Relaxed structures from a DFT study of NbCl5 adsorbed on bare Ru(0001)

They can include metastable forms and reference structures, such as a clean host or a free molecule. Learned potentials proposed many of the starting structures, and made any amorphous part.

A slab (Cl5NbRu64), relaxed in r2SCAN+rVV10 with the first 32 atoms held:
70
Lattice="10.788 0 0 -5.394 9.3427 0 0 0 27" pbc="T T F"
Ru 0 1.557 5
Ru 2.697 1.557 5
Ru 5.394 1.557 5
Ru 8.091 1.557 5
Ru -1.349 3.893 5
Ru 1.349 3.893 5
Ru 4.045 3.893 5
Ru 6.743 3.893 5
Ru -2.697 6.229 5
Ru 0 6.229 5
Ru 2.697 6.229 5
Ru 5.394 6.229 5
Ru -4.045 8.564 5
Ru -1.349 8.564 5
Ru 1.349 8.564 5
Ru 4.045 8.564 5
Ru 1.349 0.779 7.126
Ru 4.045 0.779 7.126
Ru 6.743 0.779 7.126
Ru 9.44 0.779 7.126
Ru 0 3.114 7.126
Ru 2.697 3.114 7.126
Ru 5.394 3.114 7.126
Ru 8.091 3.114 7.126
Ru -1.349 5.45 7.126
Ru 1.349 5.45 7.126
Ru 4.045 5.45 7.126
Ru 6.743 5.45 7.126
Ru -2.697 7.786 7.126
Ru 0 7.786 7.126
Ru 2.697 7.786 7.126
Ru 5.394 7.786 7.126
Ru 2.712 1.567 9.242
Ru -1.35 3.893 9.213
Ru 0.008 6.222 9.248
Ru 2.704 6.222 9.246
Ru -4.039 8.541 9.205
Ru -1.342 8.564 9.24
Ru 1.36 8.566 9.244
Ru 4.062 8.57 9.245
Ru 0.013 1.56 9.269
Ru 5.408 1.554 9.257
Ru 8.106 1.557 9.268
Ru 1.356 3.876 9.26
Ru 4.062 3.892 9.252
Ru 6.748 3.886 9.263
Ru -2.689 6.222 9.259
Ru 5.4 6.218 9.261
Ru 1.411 0.731 11.316
Ru 4.083 0.763 11.306
Ru 6.737 0.771 11.288
Ru 5.422 3.116 11.29
Ru 8.08 3.13 11.321
Ru 2.712 3.161 11.347
Ru 6.731 5.442 11.288
Ru -1.341 5.461 11.281
Ru 1.346 5.478 11.281
Ru 4.06 5.451 11.282
Ru -2.689 7.773 11.291
Ru 0.026 7.788 11.278
Ru 2.672 7.765 11.282
Ru 5.364 7.771 11.32
Ru 9.415 0.727 11.356
Ru -0.014 3.19 11.367
Cl 2.681 0.009 13.347
Nb 0.61 1.742 13.435
Cl 4.586 8.931 13.449
Cl -1.24 3.474 13.484
Cl 2.47 3.337 13.749
Cl 0.478 1.538 15.793

A slab (Cl5NbRu64), relaxed in r2SCAN+rVV10 with the first 32 atoms held:
70
Lattice="10.788 0 0 -5.394 9.3427 0 0 0 27" pbc="T T F"
Ru 0 1.557 5
Ru 2.697 1.557 5
Ru 5.394 1.557 5
Ru 8.091 1.557 5
Ru -1.349 3.893 5
Ru 1.349 3.893 5
Ru 4.045 3.893 5
Ru 6.743 3.893 5
Ru -2.697 6.229 5
Ru 0 6.229 5
Ru 2.697 6.229 5
Ru 5.394 6.229 5
Ru -4.045 8.564 5
Ru -1.349 8.564 5
Ru 1.349 8.564 5
Ru 4.045 8.564 5
Ru 1.349 0.779 7.126
Ru 4.045 0.779 7.126
Ru 6.743 0.779 7.126
Ru 9.44 0.779 7.126
Ru 0 3.114 7.126
Ru 2.697 3.114 7.126
Ru 5.394 3.114 7.126
Ru 8.091 3.114 7.126
Ru -1.349 5.45 7.126
Ru 1.349 5.45 7.126
Ru 4.045 5.45 7.126
Ru 6.743 5.45 7.126
Ru -2.697 7.786 7.126
Ru 0 7.786 7.126
Ru 2.697 7.786 7.126
Ru 5.394 7.786 7.126
Ru 2.704 1.538 9.194
Ru 8.099 1.552 9.248
Ru 4.066 3.897 9.194
Ru 5.405 6.236 9.244
Ru -4.046 8.551 9.244
Ru 1.357 8.56 9.248
Ru 0.006 1.557 9.269
Ru 5.404 1.551 9.263
Ru -1.332 3.892 9.252
Ru 1.353 3.891 9.258
Ru 6.753 3.878 9.26
Ru -2.684 6.221 9.271
Ru 0.009 6.215 9.251
Ru 2.7 6.223 9.269
Ru -1.33 8.563 9.26
Ru 4.052 8.561 9.262
Ru 2.735 3.093 11.246
Ru 9.421 0.747 11.296
Ru 1.366 0.752 11.301
Ru 4.022 0.788 11.322
Ru 6.764 0.766 11.3
Ru 5.374 3.13 11.322
Ru 8.084 3.121 11.285
Ru 4.078 5.448 11.301
Ru -1.375 5.465 11.298
Ru 6.777 5.461 11.281
Ru -2.689 7.75 11.281
Ru -0.009 7.789 11.285
Ru 2.715 7.818 11.296
Ru 5.39 7.788 11.289
Ru -0.052 3.087 11.386
Ru 1.346 5.509 11.386
Cl 2.616 0.904 13.433
Cl 4.572 4.288 13.432
Nb 1.958 3.54 13.511
Cl -0.34 2.864 13.784
Cl 1.395 5.868 13.784
Cl 2.545 3.203 15.775

A slab (Cl5NbRu64), relaxed in r2SCAN+rVV10 with the first 32 atoms held:
70
Lattice="10.788 0 0 -5.394 9.3427 0 0 0 27" pbc="T T F"
Ru 0 1.557 5
Ru 2.697 1.557 5
Ru 5.394 1.557 5
Ru 8.091 1.557 5
Ru -1.349 3.893 5
Ru 1.349 3.893 5
Ru 4.045 3.893 5
Ru 6.743 3.893 5
Ru -2.697 6.229 5
Ru 0 6.229 5
Ru 2.697 6.229 5
Ru 5.394 6.229 5
Ru -4.045 8.564 5
Ru -1.349 8.564 5
Ru 1.349 8.564 5
Ru 4.045 8.564 5
Ru 1.349 0.779 7.126
Ru 4.045 0.779 7.126
Ru 6.743 0.779 7.126
Ru 9.44 0.779 7.126
Ru 0 3.114 7.126
Ru 2.697 3.114 7.126
Ru 5.394 3.114 7.126
Ru 8.091 3.114 7.126
Ru -1.349 5.45 7.126
Ru 1.349 5.45 7.126
Ru 4.045 5.45 7.126
Ru 6.743 5.45 7.126
Ru -2.697 7.786 7.126
Ru 0 7.786 7.126
Ru 2.697 7.786 7.126
Ru 5.394 7.786 7.126
Ru 8.092 1.55 9.215
Ru 2.716 1.556 9.204
Ru 1.351 3.88 9.248
Ru 0.004 6.219 9.237
Ru 2.704 6.227 9.25
Ru 5.402 6.215 9.242
Ru -4.045 8.556 9.248
Ru -1.342 8.56 9.24
Ru 1.358 8.561 9.247
Ru 0.006 1.543 9.278
Ru 5.405 1.551 9.266
Ru -1.335 3.881 9.258
Ru 4.054 3.89 9.263
Ru 6.753 3.891 9.261
Ru -2.688 6.221 9.258
Ru 4.065 8.569 9.264
Ru 4.053 0.781 11.295
Ru 6.732 0.78 11.285
Ru 0.028 3.147 11.342
Ru 2.718 3.144 11.286
Ru 5.408 3.126 11.29
Ru 8.065 3.128 11.289
Ru 4.037 5.423 11.283
Ru 6.754 5.419 11.286
Ru -1.353 5.457 11.286
Ru 1.363 5.469 11.28
Ru 5.371 7.737 11.349
Ru -2.654 7.769 11.304
Ru 0.016 7.755 11.282
Ru 2.668 7.758 11.278
Ru 1.387 0.762 11.354
Ru 9.377 0.757 11.399
Cl 2.722 0.011 13.35
Nb 0.129 0.686 13.526
Cl 8.498 1.064 13.647
Cl 0.472 3.147 13.702
Cl 5.242 7.594 13.742
Cl 0.455 0.714 15.878

A slab (Cl5NbRu64), relaxed in rev-vdW-DF2 with the first 32 atoms held:
70
Lattice="10.8452 0 0 -5.4226 9.3922 0 0 0 27.1431" pbc="T T F"
Ru 0 1.565 5.026
Ru 2.711 1.565 5.026
Ru 5.423 1.565 5.026
Ru 8.134 1.565 5.026
Ru -1.356 3.914 5.026
Ru 1.356 3.914 5.026
Ru 4.066 3.914 5.026
Ru 6.779 3.914 5.026
Ru -2.711 6.262 5.026
Ru 0 6.262 5.026
Ru 2.711 6.262 5.026
Ru 5.423 6.262 5.026
Ru -4.066 8.609 5.026
Ru -1.356 8.609 5.026
Ru 1.356 8.609 5.026
Ru 4.066 8.609 5.026
Ru 1.356 0.783 7.164
Ru 4.066 0.783 7.164
Ru 6.779 0.783 7.164
Ru 9.49 0.783 7.164
Ru 0 3.131 7.164
Ru 2.711 3.131 7.164
Ru 5.423 3.131 7.164
Ru 8.134 3.131 7.164
Ru -1.356 5.479 7.164
Ru 1.356 5.479 7.164
Ru 4.066 5.479 7.164
Ru 6.779 5.479 7.164
Ru -2.711 7.827 7.164
Ru 0 7.827 7.164
Ru 2.711 7.827 7.164
Ru 5.423 7.827 7.164
Ru -1.377 3.926 9.232
Ru 0.014 1.547 9.285
Ru 2.711 1.566 9.315
Ru 5.426 1.564 9.292
Ru 8.145 1.564 9.293
Ru 1.378 3.911 9.284
Ru 4.077 3.908 9.296
Ru 6.784 3.908 9.312
Ru -2.704 6.26 9.312
Ru 0.007 6.253 9.293
Ru 2.721 6.259 9.3
Ru 5.429 6.258 9.317
Ru -4.057 8.604 9.296
Ru -1.353 8.607 9.292
Ru 1.371 8.601 9.291
Ru 4.074 8.602 9.3
Ru 4.1 0.764 11.342
Ru 6.749 0.765 11.344
Ru -0.008 3.136 11.28
Ru 5.444 3.128 11.346
Ru -2.698 7.81 11.346
Ru 0.001 7.861 11.344
Ru 1.384 0.743 11.449
Ru 9.446 0.775 11.376
Ru 2.76 3.126 11.449
Ru 8.14 3.094 11.384
Ru -1.321 5.492 11.384
Ru 1.34 5.52 11.376
Ru 4.1 5.496 11.353
Ru 6.768 5.485 11.357
Ru 2.721 7.821 11.35
Ru 5.425 7.79 11.353
Cl 9.046 2.018 13.5
Cl 0.064 5.247 13.5
Nb 0.758 2.694 13.595
Cl 1.321 0.362 13.844
Cl 3.06 3.372 13.844
Cl 0.231 2.998 15.888

A slab (Cl5NbRu64), relaxed in vdW-DF2 with the first 32 atoms held:
70
Lattice="11.1785 0 0 -5.5893 9.6809 0 0 0 27.9774" pbc="T T F"
Ru 0 1.613 5.181
Ru 2.795 1.613 5.181
Ru 5.589 1.613 5.181
Ru 8.384 1.613 5.181
Ru -1.398 4.034 5.181
Ru 1.398 4.034 5.181
Ru 4.191 4.034 5.181
Ru 6.987 4.034 5.181
Ru -2.795 6.455 5.181
Ru 0 6.455 5.181
Ru 2.795 6.455 5.181
Ru 5.589 6.455 5.181
Ru -4.191 8.874 5.181
Ru -1.398 8.874 5.181
Ru 1.398 8.874 5.181
Ru 4.191 8.874 5.181
Ru 1.398 0.807 7.384
Ru 4.191 0.807 7.384
Ru 6.987 0.807 7.384
Ru 9.782 0.807 7.384
Ru 0 3.227 7.384
Ru 2.795 3.227 7.384
Ru 5.589 3.227 7.384
Ru 8.384 3.227 7.384
Ru -1.398 5.647 7.384
Ru 1.398 5.647 7.384
Ru 4.191 5.647 7.384
Ru 6.987 5.647 7.384
Ru -2.795 8.068 7.384
Ru 0 8.068 7.384
Ru 2.795 8.068 7.384
Ru 5.589 8.068 7.384
Ru -1.412 4.042 9.522
Ru 0.015 1.6 9.579
Ru 2.79 1.616 9.606
Ru 5.591 1.613 9.573
Ru 8.395 1.612 9.575
Ru 1.417 4.027 9.579
Ru 4.203 4.027 9.583
Ru 6.995 4.029 9.601
Ru -2.786 6.45 9.601
Ru 0.007 6.445 9.575
Ru 2.803 6.452 9.586
Ru 5.596 6.45 9.599
Ru -4.181 8.868 9.583
Ru -1.396 8.873 9.573
Ru 1.411 8.867 9.573
Ru 4.199 8.868 9.586
Ru 4.223 0.789 11.684
Ru 6.95 0.789 11.681
Ru 9.725 0.794 11.716
Ru -0.004 3.23 11.672
Ru 5.61 3.223 11.688
Ru 8.384 3.191 11.726
Ru -1.366 5.665 11.725
Ru 1.38 5.702 11.716
Ru 4.228 5.667 11.693
Ru 6.973 5.655 11.702
Ru 5.59 8.027 11.693
Ru -2.78 8.052 11.688
Ru -0.002 8.108 11.681
Ru 2.806 8.061 11.692
Ru 1.43 0.754 11.791
Ru 2.857 3.225 11.791
Cl 9.287 2.027 13.977
Cl 0.095 5.465 13.977
Nb 0.699 2.824 14.075
Cl 1.306 0.452 14.314
Cl 3.057 3.482 14.314
Cl 0.121 3.157 16.391
